Relaxed crystal structures

BaPdGe (P213), relaxed in r2SCAN+rVV10:
{"group": "P2_13", "cell": {"a": 6.77}, "sites": [["Ba", "4a", 0.1369, 0.1369, 0.1369], ["Pd", "4a", 0.408, 0.408, 0.408], ["Ge", "4a", 0.8401, 0.8401, 0.8401]]}

PdPbBi (P213), relaxed in r2SCAN+rVV10:
{"group": "P2_13", "cell": {"a": 6.741}, "sites": [["Bi", "4a", 0.3637, 0.3637, 0.3637], ["Pd", "4a", -0.0031, -0.0031, -0.0031], ["Pb", "4a", 0.6313, 0.6313, 0.6313]]}

PdPbPo (P213), relaxed in r2SCAN+rVV10:
{"group": "P2_13", "cell": {"a": 6.779}, "sites": [["Pb", "4a", 0.3654, 0.3654, 0.3654], ["Pd", "4a", 0, 0, 0], ["Po", "4a", 0.6342, 0.6342, 0.6342]]}

PdBiPo (P213), relaxed in r2SCAN+rVV10:
{"group": "P2_13", "cell": {"a": 6.797}, "sites": [["Bi", "4a", 0.3688, 0.3688, 0.3688], ["Pd", "4a", -0.0035, -0.0035, -0.0035], ["Po", "4a", 0.6295, 0.6295, 0.6295]]}

RaBaPd (P213), relaxed in r2SCAN+rVV10:
{"group": "P2_13", "cell": {"a": 7.952}, "sites": [["Ra", "4a", 0.3269, 0.3269, 0.3269], ["Pd", "4a", 0.0062, 0.0062, 0.0062], ["Ba", "4a", 0.6715, 0.6715, 0.6715]]}

BaSrPd (P213), relaxed in r2SCAN+rVV10:
{"group": "P2_13", "cell": {"a": 7.694}, "sites": [["Ba", "4a", 0.3258, 0.3258, 0.3258], ["Pd", "4a", 0.013, 0.013, 0.013], ["Sr", "4a", 0.6668, 0.6668, 0.6668]]}

BaSrPd (R3), no spin, relaxed in r2SCAN+rVV10:
{"group": "R3", "cell": {"a": 10.867, "c": 13.219}, "sites": [["Ba", "3a", 0, 0, 0], ["Ba", "9b", 0.0164, 0.4389, 0.1315], ["Sr", "3a", 0, 0, 0.6403], ["Sr", "9b", 0.1218, 0.7036, 0.9146], ["Pd", "3a", 0, 0, 0.3853], ["Pd", "9b", 0.0163, 0.5409, 0.3653]]}
